Relaxed structures from a DFT study of interstitial Cu in SiC (P63mc)

They can include metastable forms and reference structures, such as a clean host or a free molecule. Learned potentials proposed many of the starting structures, and made any amorphous part.

A periodic cell (C48CuSi48, charge +1), relaxed in r2SCAN:
97
Lattice="0 0 10.0772 9.2335 5.3309 0 0 10.6619 0" pbc="T T T"
Si 4.621 2.669 0.006
Si 3.082 5.346 0.011
Si 6.139 5.328 0.011
Si 1.538 7.99 0.005
Si 4.625 7.985 0.011
Si 7.688 8 0.005
Si 6.17 10.659 0.011
Si 9.228 10.676 0.011
Si 7.684 13.316 0.011
Cu 1.537 0.888 1.276
C 1.538 2.739 1.923
C 4.642 2.681 1.894
C 3.08 5.334 1.897
C 6.147 5.333 1.897
C 9.165 5.292 1.922
C 1.536 7.964 1.893
C 4.615 7.991 1.897
C 7.665 8.011 1.893
C 3.14 10.626 1.924
C 6.159 10.663 1.897
C 9.227 10.665 1.897
C 7.691 13.32 1.897
Si 7.657 4.421 2.541
Si 1.535 4.479 2.541
Si 4.614 4.454 2.533
Si 3.084 7.1 2.533
Si 6.141 7.102 2.533
Si 4.646 9.754 2.541
Si 7.69 9.784 2.533
Si 6.164 12.432 2.533
Si 9.22 12.43 2.533
Si 3.161 1.826 2.6
Si 9.143 7.156 2.599
Si 1.534 9.673 2.599
C 4.611 4.442 4.424
C 7.682 4.436 4.426
C 1.536 4.454 4.427
C 3.077 7.11 4.424
C 6.154 7.105 4.424
C 4.625 9.767 4.427
C 7.695 9.773 4.424
C 6.152 12.436 4.424
C 9.229 12.441 4.424
C 3.081 1.78 4.456
C 9.225 7.111 4.455
C 1.536 9.766 4.455
Si 1.537 2.681 5.052
Si 4.628 2.673 5.061
Si 3.078 5.335 5.051
Si 6.149 5.33 5.051
Si 9.218 5.322 5.052
Si 1.537 7.981 5.061
Si 4.618 7.992 5.051
Si 7.68 8.003 5.061
Si 3.09 10.653 5.052
Si 6.159 10.661 5.05
Si 9.23 10.666 5.051
Si 7.69 13.323 5.051
C 1.537 2.673 6.934
C 4.622 2.669 6.939
C 3.077 5.334 6.934
C 6.15 5.33 6.934
C 9.225 5.327 6.933
C 1.538 7.989 6.939
C 4.618 7.993 6.934
C 7.687 8 6.939
C 3.083 10.658 6.934
C 6.158 10.661 6.934
C 9.231 10.665 6.934
C 7.691 13.324 6.934
Si 1.538 0.888 7.525
Si 3.086 3.561 7.553
Si 6.16 3.557 7.569
Si 1.538 6.214 7.569
Si 4.616 6.219 7.566
Si 7.684 6.223 7.553
Si 3.079 8.874 7.553
Si 6.151 8.887 7.569
Si 9.225 8.892 7.553
Si 4.627 11.554 7.553
Si 7.694 11.55 7.566
Si 9.231 14.205 7.553
C 1.539 0.89 9.384
C 3.1 3.575 9.448
C 7.666 6.229 9.448
C 3.084 8.857 9.448
C 9.212 8.905 9.448
C 4.645 11.56 9.448
C 9.227 14.187 9.448
C 6.157 3.556 9.463
C 1.539 6.218 9.463
C 4.617 6.22 9.46
C 6.154 8.887 9.463
C 7.695 11.551 9.46
Si 1.538 2.761 10.013
Si 9.149 5.283 10.012
Si 3.16 10.615 10.012

A periodic cell (C48CuSi48, charge -1), relaxed in r2SCAN:
97
Lattice="0 0 10.0772 9.2335 5.3309 0 0 10.6619 0" pbc="T T T"
Si 0.013 5.33 0.013
Si 3.088 5.333 0.014
Si 6.173 5.337 0.015
Si 4.623 8.008 0.014
Si 6.162 10.669 0.014
Si 7.709 13.337 0.015
C 1.538 2.699 1.857
C 3.086 5.333 1.898
C 6.151 5.337 1.898
C 1.545 7.973 1.877
C 4.621 7.989 1.897
C 7.678 8.012 1.877
C 3.107 10.643 1.858
C 6.163 10.665 1.898
C 9.231 10.667 1.897
C 4.633 13.335 1.876
C 7.698 13.318 1.898
C 9.201 15.972 1.859
Si 3.092 1.785 2.478
Si 1.538 4.449 2.499
Si 4.613 4.445 2.523
Si 3.081 7.101 2.52
Si 6.15 7.106 2.525
Si 9.209 7.109 2.474
Si 1.528 9.749 2.475
Si 4.624 9.768 2.498
Si 7.69 9.778 2.521
Si 6.157 12.433 2.522
Si 9.229 12.434 2.525
Si 7.684 15.097 2.503
Cu 1.542 0.89 3.95
C 3.156 1.823 4.441
C 4.609 4.442 4.418
C 7.648 4.415 4.41
C 1.526 4.469 4.408
C 3.068 7.098 4.415
C 6.137 7.101 4.418
C 9.127 7.135 4.428
C 1.509 9.668 4.427
C 4.633 9.75 4.407
C 7.681 9.769 4.416
C 6.152 12.432 4.418
C 9.218 12.426 4.418
Si 3.082 5.333 5.044
Si 6.135 5.332 5.046
Si 4.608 7.978 5.043
Si 6.159 10.663 5.044
Si 9.213 10.663 5.043
Si 7.686 13.308 5.045
Si 4.645 2.682 5.064
Si 1.539 2.766 5.119
Si 9.13 5.271 5.111
Si 1.526 7.95 5.059
Si 7.649 8.008 5.059
Si 3.165 10.611 5.119
C 4.628 2.671 6.945
C 3.082 5.33 6.928
C 6.156 5.332 6.933
C 1.536 7.978 6.94
C 4.613 7.994 6.928
C 7.678 8.003 6.94
C 6.157 10.665 6.928
C 9.23 10.659 6.929
C 7.696 13.326 6.932
C 1.537 2.683 6.963
C 9.223 5.324 6.959
C 3.091 10.651 6.963
Si 1.543 0.89 7.555
Si 3.095 3.563 7.575
Si 1.541 6.205 7.569
Si 4.62 6.22 7.566
Si 7.685 6.229 7.575
Si 0.005 8.87 7.575
Si 3.079 8.866 7.576
Si 6.144 8.894 7.569
Si 9.218 8.893 7.576
Si 4.634 11.559 7.576
Si 7.697 11.551 7.566
Si 6.169 14.222 7.575
C 1.555 11.558 9.449
C 0 3.564 9.454
C 3.107 3.565 9.456
C 1.553 6.215 9.457
C 4.632 6.228 9.463
C 7.701 6.238 9.457
C 0.02 8.879 9.457
C 3.087 8.878 9.454
C 6.159 8.898 9.458
C 4.641 11.568 9.456
C 7.71 11.557 9.462
C 6.182 14.23 9.46
Si 1.548 2.689 10.065
Si 9.231 5.329 10.071
Si 1.553 7.987 10.075
Si 7.694 8.011 10.074
Si 3.103 10.656 10.065
Si 4.643 13.341 10.074

A periodic cell (C48CuSi48, atomic moments summing to 0.3 μB), relaxed in r2SCAN:
97
Lattice="0 0 10.0772 9.2335 5.3309 0 0 10.6619 0" pbc="T T T"
Si 0.001 5.327 0.012
Si 3.08 5.327 0.011
Si 6.161 5.333 0.012
Si 4.614 7.999 0.013
Si 6.153 10.664 0.012
Si 7.7 13.329 0.012
C 1.539 2.695 1.863
C 4.64 2.678 1.875
C 3.085 5.331 1.897
C 6.152 5.337 1.897
C 1.542 7.968 1.877
C 4.617 7.99 1.898
C 7.671 8.012 1.877
C 3.104 10.646 1.864
C 6.161 10.666 1.897
C 9.228 10.663 1.897
C 7.699 13.32 1.897
C 9.207 15.976 1.863
Si 3.109 1.795 2.47
Si 4.617 4.448 2.524
Si 7.685 4.436 2.506
Si 1.538 4.451 2.505
Si 3.081 7.099 2.523
Si 6.147 7.107 2.526
Si 9.198 7.122 2.468
Si 1.533 9.735 2.469
Si 4.625 9.767 2.504
Si 7.689 9.779 2.523
Si 6.162 12.436 2.523
Si 9.229 12.432 2.525
Cu 1.543 0.891 3.912
C 3.158 1.824 4.438
C 4.619 4.447 4.42
C 7.661 4.423 4.412
C 1.537 4.475 4.411
C 3.079 7.102 4.419
C 6.147 7.107 4.421
C 9.148 7.146 4.435
C 1.529 9.68 4.434
C 4.644 9.755 4.41
C 7.69 9.777 4.419
C 6.161 12.438 4.419
C 9.228 12.432 4.42
Si 3.089 5.337 5.043
Si 6.144 5.336 5.044
Si 4.616 7.984 5.044
Si 6.166 10.668 5.043
Si 9.223 10.667 5.044
Si 7.694 13.314 5.044
Si 4.652 2.686 5.06
Si 1.541 2.772 5.114
Si 9.139 5.276 5.111
Si 1.538 7.955 5.059
Si 7.659 8.015 5.059
Si 3.171 10.609 5.114
C 4.629 2.672 6.942
C 3.082 5.33 6.929
C 6.156 5.334 6.931
C 1.539 7.98 6.94
C 4.614 7.993 6.93
C 7.681 8.003 6.94
C 6.157 10.665 6.929
C 9.23 10.66 6.93
C 7.698 13.325 6.931
C 1.539 2.679 6.96
C 9.224 5.325 6.959
C 3.09 10.654 6.96
Si 3.095 3.562 7.576
Si 6.169 3.561 7.571
Si 1.541 6.205 7.57
Si 4.619 6.219 7.57
Si 7.684 6.229 7.575
Si 0.004 8.869 7.575
Si 3.078 8.867 7.575
Si 6.146 8.892 7.571
Si 9.22 8.892 7.575
Si 1.542 11.55 7.563
Si 4.633 11.56 7.576
Si 7.696 11.55 7.57
C 3.093 3.557 9.457
C 6.171 3.562 9.457
C 1.542 6.207 9.458
C 4.62 6.221 9.463
C 7.691 6.23 9.457
C 0.008 8.874 9.457
C 3.076 8.873 9.455
C 6.148 8.892 9.458
C 9.224 8.888 9.456
C 1.544 11.551 9.453
C 4.628 11.561 9.457
C 7.698 11.551 9.463
Si 1.538 2.679 10.066
Si 9.224 5.325 10.067
Si 1.541 7.98 10.073
Si 7.682 8.005 10.073
Si 3.091 10.653 10.066
Si 4.633 13.336 10.072

A periodic cell (C92CuSi92, charge +1), relaxed in r2SCAN:
185
Lattice="1.5389 7.9964 10.0772 10.7724 7.9964 0 -9.2335 10.6619 0" pbc="T T T"
Si -3.075 5.33 0
Si -0.007 5.349 0.001
Si 3.083 5.35 0.001
Si 6.152 5.332 0
Si -4.603 7.981 0.002
Si -1.537 8 0.001
Si 7.673 7.993 -0.001
Si -3.059 10.658 0.002
Si 0.005 10.662 -0.001
Si -1.539 13.323 0
Si -0.014 15.977 0.001
Cu -7.697 11.548 1.267
C 1.538 2.742 1.915
C -0.006 5.341 1.889
C 3.082 5.342 1.889
C -4.61 7.988 1.889
C -1.54 7.999 1.888
C 1.538 8 1.886
C 4.614 8.001 1.886
C 7.683 7.995 1.888
C -6.089 10.623 1.915
C -3.067 10.66 1.89
C 0.003 10.661 1.886
C 3.077 10.664 1.885
C 6.151 10.662 1.886
C 9.206 10.677 1.884
C -4.589 13.342 1.886
C -1.535 13.324 1.887
C 1.538 13.321 1.885
C 4.621 13.322 1.886
C 7.693 13.33 1.888
C -3.077 15.996 1.888
C -0.008 15.982 1.889
C 3.078 15.959 1.884
C 1.47 18.618 1.915
Si -1.547 4.458 2.523
Si 1.538 4.484 2.532
Si -3.073 7.105 2.521
Si -0.002 7.117 2.519
Si 3.078 7.118 2.518
Si 6.147 7.109 2.519
Si -4.581 9.752 2.534
Si -1.53 9.772 2.52
Si 1.54 9.776 2.515
Si 4.612 9.776 2.515
Si 7.675 9.771 2.521
Si -3.059 12.435 2.524
Si 0.002 12.435 2.518
Si 3.079 12.438 2.515
Si 6.157 12.437 2.517
Si -4.611 15.12 2.523
Si -1.544 15.096 2.521
Si 1.527 15.087 2.521
Si 4.628 15.088 2.521
Si -0.037 17.747 2.531
Si 10.685 9.822 2.591
Si -6.07 12.488 2.592
Si 3.077 17.668 2.591
C 1.537 4.451 4.418
C -0.004 7.109 4.411
C 3.077 7.11 4.411
C -4.609 9.768 4.42
C -1.538 9.773 4.413
C 1.538 9.775 4.409
C 4.616 9.775 4.409
C 7.692 9.773 4.414
C -6.149 12.442 4.447
C -3.076 12.438 4.418
C 0 12.439 4.411
C 3.077 12.441 4.408
C 6.155 12.44 4.411
C 9.23 12.439 4.416
C -4.616 15.105 4.416
C -1.54 15.101 4.414
C 1.537 15.103 4.414
C 4.617 15.104 4.414
C 7.693 15.103 4.414
C -3.078 17.769 4.411
C -0.008 17.764 4.418
C 3.077 17.761 4.446
C 1.531 20.438 4.446
Si -0.006 5.335 5.039
Si -1.542 7.997 5.035
Si 1.535 7.998 5.026
Si 4.618 7.997 5.027
Si -3.073 10.66 5.044
Si -0.001 10.662 5.031
Si 3.077 10.666 5.026
Si 6.152 10.664 5.032
Si -1.535 13.326 5.04
Si 1.538 13.325 5.035
Si 4.616 13.326 5.035
Si 7.69 13.329 5.04
Si -6.154 15.997 5.035
Si -3.074 15.993 5.036
Si -0.003 15.988 5.043
Si 6.157 15.988 5.043
Si -1.543 18.657 5.039
Si 9.218 10.67 5.056
Si -4.602 13.335 5.057
Si 3.077 15.975 5.056
Si 1.527 18.65 5.051
Si 4.627 18.65 5.052
Si 3.077 21.336 5.051
C 1.534 7.993 6.915
C -3.077 10.662 6.929
C -0.003 10.663 6.918
C 3.077 10.666 6.915
C 6.158 10.664 6.92
C -4.612 13.329 6.936
C -1.537 13.327 6.928
C 1.538 13.329 6.923
C 4.617 13.33 6.923
C 7.694 13.329 6.928
C 10.768 13.326 6.924
C -6.155 15.99 6.921
C -3.074 15.991 6.923
C -0.001 15.993 6.928
C 3.077 15.988 6.934
C 6.154 15.993 6.928
C 9.229 15.992 6.922
C -4.613 18.656 6.917
C -1.537 18.658 6.924
C 1.536 18.656 6.931
C 4.619 18.657 6.932
C -0.004 21.325 6.935
C 3.077 21.326 6.932
Si -0.01 8.888 7.537
Si 3.077 8.885 7.512
Si 1.531 11.555 7.537
Si 4.623 11.556 7.538
Si -7.696 16.872 7.539
Si -4.614 16.873 7.539
Si -3.07 19.551 7.539
Si -1.54 11.552 7.556
Si 7.693 11.554 7.56
Si -3.073 14.216 7.561
Si 0 14.217 7.557
Si 3.077 14.213 7.559
Si 6.155 14.218 7.557
Si 9.232 14.217 7.556
Si -1.538 16.882 7.557
Si 1.538 16.878 7.561
Si 4.616 16.879 7.561
Si 7.691 16.882 7.557
Si 0 19.547 7.56
Si 3.078 19.545 7.558
Si 6.158 19.546 7.562
Si 1.536 22.212 7.56
Si 4.619 22.211 7.559
C 3.077 8.884 9.372
C 1.518 11.57 9.436
C 4.636 11.571 9.436
C -4.609 16.853 9.437
C 10.743 16.887 9.435
C 3.08 19.547 9.45
C -3.05 19.554 9.437
C 3.069 24.848 9.437
C -1.54 11.551 9.451
C -3.073 14.21 9.454
C -0.003 14.222 9.452
C 3.077 14.217 9.454
C 6.157 14.222 9.452
C 9.23 14.214 9.452
C -1.538 16.882 9.452
C 1.538 16.883 9.453
C 4.615 16.883 9.452
C 7.688 16.883 9.451
C 0.006 19.545 9.453
C 6.156 19.547 9.453
C -1.538 22.213 9.454
C 1.535 22.206 9.453
C 4.618 22.209 9.452
Si 3.077 10.758 10.002
Si 12.225 15.943 10.002
Si -4.533 18.609 10.002
Si -0.009 10.666 10.071
Si 3.077 15.997 10.076
Si 6.151 15.998 10.076
Si 4.617 18.659 10.075
Si 7.692 18.659 10.076
Si -3.07 21.328 10.073
Si 3.077 21.32 10.076
Si 6.159 21.321 10.076
Si 4.617 23.978 10.071

A periodic cell (C92CuSi92, atomic moments summing to 0.3 μB), relaxed in r2SCAN:
185
Lattice="1.5389 7.9964 10.0772 10.7724 7.9964 0 -9.2335 10.6619 0" pbc="T T T"
Si -0.005 5.326 0
Si 3.076 5.327 0
Si 6.155 5.333 -0.001
Si -1.545 7.995 0.002
Si 1.535 7.99 0.006
Si 4.615 7.994 0.001
Si -3.085 10.663 0.002
Si -0.004 10.66 0.002
Si 3.075 10.659 0
Si 6.154 10.662 -0.001
Si -1.544 13.331 0.004
Si 4.617 13.326 0.003
Si -0.002 15.996 -0.001
C 1.538 2.694 1.854
C -0.008 5.334 1.888
C 3.084 5.335 1.889
C -4.619 7.987 1.888
C -1.544 7.996 1.888
C 1.536 7.992 1.89
C 4.615 7.996 1.886
C 7.687 7.999 1.886
C -6.13 10.645 1.857
C -3.074 10.662 1.889
C 0 10.658 1.887
C 3.076 10.658 1.885
C 6.152 10.662 1.885
C 9.207 10.676 1.861
C -4.59 13.344 1.864
C -1.537 13.325 1.888
C 1.537 13.319 1.885
C 4.615 13.32 1.887
C 7.69 13.326 1.885
C -3.072 15.997 1.886
C -0.001 15.985 1.887
C 3.076 15.959 1.864
C 1.511 18.641 1.853
Si -1.546 4.447 2.514
Si 1.538 4.453 2.498
Si -3.081 7.102 2.518
Si -0.005 7.108 2.518
Si 3.078 7.108 2.518
Si 6.153 7.11 2.516
Si -4.61 9.765 2.5
Si -1.538 9.772 2.517
Si 1.538 9.77 2.516
Si 4.616 9.772 2.515
Si 7.686 9.772 2.514
Si 10.736 9.79 2.46
Si -3.07 12.438 2.517
Si -0.001 12.434 2.516
Si 3.076 12.433 2.515
Si 6.153 12.437 2.515
Si -6.119 12.458 2.459
Si -4.608 15.112 2.514
Si -1.538 15.101 2.516
Si 1.535 15.091 2.515
Si 4.618 15.092 2.517
Si 3.076 17.726 2.458
Si -0.012 17.763 2.499
Cu 3.083 19.542 3.907
C 1.539 4.476 4.404
C -0.005 7.111 4.411
C 3.079 7.111 4.41
C -4.58 9.747 4.406
C -1.53 9.77 4.41
C 1.54 9.769 4.409
C 4.615 9.772 4.409
C 7.685 9.773 4.41
C -3.065 12.436 4.413
C 0.003 12.431 4.41
C 3.078 12.431 4.41
C 6.155 12.433 4.41
C 9.226 12.44 4.411
C -6.073 12.477 4.433
C -4.606 15.108 4.411
C -1.54 15.095 4.411
C 1.537 15.088 4.413
C 4.62 15.088 4.413
C 7.697 15.095 4.411
C -0.033 17.745 4.405
C 3.079 17.675 4.433
C -3.084 17.769 4.411
C 1.462 20.47 4.431
Si -0.013 5.342 5.034
Si -1.542 7.995 5.034
Si 1.538 7.995 5.032
Si 4.614 7.998 5.034
Si -3.058 10.66 5.035
Si 0.005 10.657 5.032
Si 3.077 10.656 5.033
Si 6.15 10.66 5.033
Si -1.531 13.322 5.035
Si 1.539 13.315 5.035
Si 4.617 13.315 5.036
Si 7.69 13.325 5.036
Si -6.142 16.004 5.032
Si -3.071 15.995 5.035
Si -0.006 15.97 5.036
Si 6.162 15.969 5.036
Si -1.557 18.659 5.035
Si 9.199 10.677 5.053
Si -4.577 13.344 5.053
Si 3.079 15.946 5.054
Si 1.441 18.597 5.111
Si 4.719 18.596 5.113
Si 3.079 21.432 5.11
C 1.535 7.994 6.919
C -3.077 10.661 6.923
C -0.001 10.659 6.917
C 3.076 10.659 6.92
C 6.155 10.661 6.92
C -4.607 13.331 6.936
C -1.537 13.325 6.924
C 1.537 13.322 6.923
C 4.615 13.323 6.924
C 7.692 13.327 6.924
C 10.767 13.327 6.921
C -6.153 15.991 6.918
C -3.074 15.994 6.923
C -0.001 15.988 6.926
C 3.076 15.98 6.94
C 6.154 15.987 6.925
C 9.228 15.993 6.92
C -4.619 18.658 6.921
C -1.541 18.659 6.923
C -0.008 21.327 6.937
C 1.527 18.649 6.96
C 4.627 18.649 6.96
C 3.076 21.333 6.958
Si -0.005 8.884 7.549
Si -7.696 16.878 7.549
Si 3.074 8.884 7.552
Si -1.538 11.55 7.553
Si 1.535 11.547 7.551
Si 4.616 11.548 7.552
Si 7.688 11.555 7.561
Si -3.07 14.22 7.563
Si 0 14.21 7.558
Si 3.076 14.202 7.565
Si 6.153 14.21 7.558
Si 9.229 14.219 7.556
Si -4.615 16.881 7.551
Si -1.539 16.882 7.558
Si 1.535 16.863 7.576
Si 4.617 16.862 7.574
Si 7.692 16.88 7.556
Si -3.081 19.549 7.553
Si 3.076 19.544 7.561
Si -0.016 19.552 7.574
Si 6.17 19.551 7.572
Si 1.525 22.221 7.573
Si 4.629 22.218 7.569
C 3.073 8.886 9.445
C -1.548 11.553 9.442
C 1.528 11.552 9.438
C 4.619 11.552 9.44
C 9.231 14.219 9.45
C -4.621 16.876 9.44
C 7.688 16.882 9.449
C 10.762 16.886 9.437
C 3.073 19.545 9.45
C -3.077 19.553 9.441
C -1.539 22.218 9.448
C 3.076 24.871 9.438
C -3.078 14.218 9.454
C -0.004 14.216 9.451
C 3.074 14.211 9.456
C 6.153 14.216 9.451
C -1.542 16.884 9.451
C 1.535 16.876 9.46
C 4.612 16.876 9.46
C -0.005 19.55 9.46
C 6.154 19.547 9.457
C 1.534 22.213 9.458
C 4.617 22.208 9.451
Si 1.524 7.99 10.054
Si -0.011 10.666 10.054
Si 3.074 10.675 10.055
Si -1.543 13.326 10.076
Si -3.082 15.996 10.076
Si 9.231 15.995 10.073
Si -4.611 18.653 10.059
Si -3.074 21.332 10.058
Si 3.076 21.323 10.076
Si 4.614 23.983 10.058

A periodic cell (C48CuSi48, charge +1), relaxed in r2SCAN:
97
Lattice="0 0 10.0772 9.2335 5.3309 0 0 10.6619 0" pbc="T T T"
Si 1.527 2.676 0.012
Si 4.608 2.705 0.025
Si 0.003 5.323 0.013
Si 3.058 5.321 0.013
Si 6.157 5.322 0.013
Si 9.211 5.322 0.013
Si 1.496 7.974 0.025
Si 7.717 7.977 0.023
Si 7.686 13.337 0.013
Si 4.607 7.889 0.079
Si 2.976 10.717 0.084
Si 6.235 10.714 0.081
C 1.53 2.664 1.897
C 4.606 2.673 1.907
C 3.064 5.329 1.898
C 6.148 5.33 1.897
C 9.221 5.324 1.897
C 1.521 7.988 1.906
C 4.607 7.985 1.929
C 7.692 7.988 1.905
C 3.059 10.665 1.932
C 6.153 10.662 1.93
C 9.223 10.656 1.898
C 7.681 13.326 1.898
Si 3.066 1.79 2.541
Si 1.527 4.439 2.533
Si 7.682 4.439 2.534
Si 4.605 4.451 2.532
Si 3.055 7.097 2.541
Si 6.157 7.097 2.541
Si 9.23 7.098 2.531
Si 1.512 9.762 2.541
Si 4.605 9.77 2.535
Si 7.696 9.762 2.54
Si 6.144 12.45 2.541
Si 9.212 12.43 2.531
C 0.002 1.766 4.419
C 3.069 1.782 4.427
C 1.528 4.44 4.426
C 7.684 4.439 4.426
C 4.606 4.455 4.42
C 3.061 7.105 4.427
C 6.153 7.105 4.427
C 1.523 9.764 4.427
C 4.606 9.771 4.423
C 7.689 9.764 4.426
C 6.142 12.443 4.427
C 9.21 12.429 4.419
Si 1.531 2.665 5.049
Si 4.607 2.682 5.03
Si 3.065 5.33 5.049
Si 6.149 5.331 5.049
Si 1.513 7.984 5.03
Si 4.608 7.99 5.034
Si 7.702 7.984 5.03
Si 3.064 10.662 5.03
Si 6.151 10.661 5.033
Si 9.223 10.656 5.05
Si 7.682 13.326 5.05
Si 9.223 5.325 5.05
C 1.536 2.663 6.937
C 4.607 2.714 6.913
C 3.063 5.334 6.937
C 6.15 5.334 6.937
C 1.487 7.969 6.914
C 4.607 7.983 6.923
C 7.728 7.97 6.913
C 3.061 10.665 6.927
C 6.155 10.666 6.923
C 9.221 10.654 6.938
C 7.679 13.326 6.938
C 9.227 15.984 6.938
Si 2.999 8.84 7.504
Si 6.217 8.842 7.503
Si 4.607 11.632 7.5
Si 1.525 0.888 7.562
Si 0.006 3.551 7.568
Si 3.062 3.565 7.568
Si 6.154 3.565 7.569
Si 1.522 6.207 7.569
Si 4.608 6.211 7.563
Si 7.694 6.206 7.568
Si 7.691 11.553 7.562
Si 9.211 14.212 7.57
Cu 4.604 9.78 8.866
C 1.498 0.903 9.458
C 3.066 3.556 9.462
C 6.152 3.556 9.462
C 1.529 6.212 9.462
C 4.609 6.183 9.459
C 7.688 6.215 9.461
C 3.007 8.844 9.485
C 6.208 8.85 9.484
C 9.228 8.885 9.461
C 4.61 11.626 9.485
C 7.715 11.568 9.461
C 9.22 14.214 9.463

A periodic cell (C48CuSi48, charge +1), relaxed in HSE06:
97
Lattice="0 0 10.0772 9.2335 5.3309 0 0 10.6619 0" pbc="T T T"
Si 4.621 2.669 0.006
Si 3.082 5.346 0.011
Si 6.139 5.328 0.011
Si 1.538 7.99 0.005
Si 4.625 7.985 0.011
Si 7.688 8 0.005
Si 6.17 10.659 0.011
Si 9.228 10.676 0.011
Si 7.684 13.316 0.011
Cu 1.537 0.888 1.276
C 1.538 2.739 1.923
C 4.642 2.681 1.894
C 3.08 5.334 1.897
C 6.147 5.333 1.897
C 9.165 5.292 1.922
C 1.536 7.964 1.893
C 4.615 7.991 1.897
C 7.665 8.011 1.893
C 3.14 10.626 1.924
C 6.159 10.663 1.897
C 9.227 10.665 1.897
C 7.691 13.32 1.897
Si 7.657 4.421 2.541
Si 1.535 4.479 2.541
Si 4.614 4.454 2.533
Si 3.084 7.1 2.533
Si 6.141 7.102 2.533
Si 4.646 9.754 2.541
Si 7.69 9.784 2.533
Si 6.164 12.432 2.533
Si 9.22 12.43 2.533
Si 3.161 1.826 2.6
Si 9.143 7.156 2.599
Si 1.534 9.673 2.599
C 4.611 4.442 4.424
C 7.682 4.436 4.426
C 1.536 4.454 4.427
C 3.077 7.11 4.424
C 6.154 7.105 4.424
C 4.625 9.767 4.427
C 7.695 9.773 4.424
C 6.152 12.436 4.424
C 9.229 12.441 4.424
C 3.081 1.78 4.456
C 9.225 7.111 4.455
C 1.536 9.766 4.455
Si 1.537 2.681 5.052
Si 4.628 2.673 5.061
Si 3.078 5.335 5.051
Si 6.149 5.33 5.051
Si 9.218 5.322 5.052
Si 1.537 7.981 5.061
Si 4.618 7.992 5.051
Si 7.68 8.003 5.061
Si 3.09 10.653 5.052
Si 6.159 10.661 5.05
Si 9.23 10.666 5.051
Si 7.69 13.323 5.051
C 1.537 2.673 6.934
C 4.622 2.669 6.939
C 3.077 5.334 6.934
C 6.15 5.33 6.934
C 9.225 5.327 6.933
C 1.538 7.989 6.939
C 4.618 7.993 6.934
C 7.687 8 6.939
C 3.083 10.658 6.934
C 6.158 10.661 6.934
C 9.231 10.665 6.934
C 7.691 13.324 6.934
Si 1.538 0.888 7.525
Si 3.086 3.561 7.553
Si 6.16 3.557 7.569
Si 1.538 6.214 7.569
Si 4.616 6.219 7.566
Si 7.684 6.223 7.553
Si 3.079 8.874 7.553
Si 6.151 8.887 7.569
Si 9.225 8.892 7.553
Si 4.627 11.554 7.553
Si 7.694 11.55 7.566
Si 9.231 14.205 7.553
C 1.539 0.89 9.384
C 3.1 3.575 9.448
C 7.666 6.229 9.448
C 3.084 8.857 9.448
C 9.212 8.905 9.448
C 4.645 11.56 9.448
C 9.227 14.187 9.448
C 6.157 3.556 9.463
C 1.539 6.218 9.463
C 4.617 6.22 9.46
C 6.154 8.887 9.463
C 7.695 11.551 9.46
Si 1.538 2.761 10.013
Si 9.149 5.283 10.012
Si 3.16 10.615 10.012

A periodic cell (C48CuSi48, net moment 1 μB), relaxed in HSE06:
97
Lattice="0 0 10.0772 9.2335 5.3309 0 0 10.6619 0" pbc="T T T"
Si 0.004 5.327 0.008
Si 3.083 5.329 0.01
Si 6.162 5.335 0.009
Si 4.616 8.001 0.008
Si 6.157 10.667 0.01
Si 7.702 13.33 0.009
C 1.539 2.685 1.87
C 3.082 5.328 1.895
C 6.155 5.336 1.895
C 9.215 5.319 1.87
C 1.542 7.953 1.871
C 4.615 7.994 1.894
C 7.659 8.019 1.871
C 3.095 10.651 1.871
C 6.157 10.665 1.895
C 9.231 10.66 1.894
C 4.652 13.346 1.87
C 7.7 13.324 1.895
Si 3.123 1.803 2.47
Si 1.539 4.444 2.504
Si 7.69 4.439 2.506
Si 4.618 4.452 2.523
Si 3.085 7.097 2.522
Si 6.144 7.107 2.523
Si 9.184 7.131 2.468
Si 1.534 9.719 2.469
Si 4.619 9.771 2.503
Si 7.688 9.784 2.522
Si 6.165 12.435 2.523
Si 9.226 12.429 2.523
Cu 1.541 0.889 3.908
C 3.15 1.819 4.442
C 4.615 4.445 4.419
C 7.657 4.42 4.412
C 1.536 4.478 4.411
C 3.077 7.103 4.418
C 6.148 7.105 4.418
C 9.154 7.143 4.439
C 1.529 9.687 4.439
C 4.646 9.753 4.41
C 7.69 9.774 4.418
C 6.157 12.435 4.419
C 9.227 12.433 4.418
Si 3.087 5.338 5.044
Si 6.14 5.336 5.044
Si 4.616 7.981 5.043
Si 6.167 10.665 5.044
Si 9.22 10.668 5.043
Si 7.691 13.31 5.044
Si 4.649 2.683 5.058
Si 1.539 2.777 5.12
Si 9.132 5.272 5.118
Si 1.536 7.956 5.057
Si 7.659 8.012 5.057
Si 3.175 10.605 5.12
C -0.001 5.33 6.93
C 3.08 5.331 6.931
C 6.155 5.331 6.931
C 1.539 7.986 6.939
C 4.616 7.995 6.93
C 7.686 8.001 6.939
C 6.157 10.663 6.931
C 4.625 13.331 6.94
C 7.695 13.325 6.931
C 1.539 2.678 6.968
C 9.224 5.325 6.967
C 3.089 10.655 6.967
Si 1.54 0.888 7.571
Si 3.095 3.563 7.577
Si 1.54 6.211 7.568
Si 4.619 6.22 7.567
Si 7.679 6.229 7.576
Si 0.001 8.866 7.576
Si 3.08 8.866 7.576
Si 6.149 8.889 7.568
Si 9.218 8.894 7.577
Si 7.697 11.55 7.567
Si 4.634 11.559 7.577
Si 6.164 14.219 7.57
C 1.544 0.89 9.461
C 3.093 3.558 9.458
C 6.174 3.563 9.456
C 1.545 6.207 9.456
C 4.622 6.222 9.459
C 7.694 6.23 9.458
C 0.009 8.878 9.458
C 3.079 8.879 9.456
C 6.148 8.895 9.456
C 9.229 8.887 9.457
C 4.628 11.56 9.457
C 7.701 11.552 9.46
Si 1.542 2.68 10.073
Si 9.225 5.326 10.074
Si 1.544 7.982 10.068
Si 7.684 8.007 10.068
Si 3.093 10.656 10.073
Si 4.635 13.337 10.068
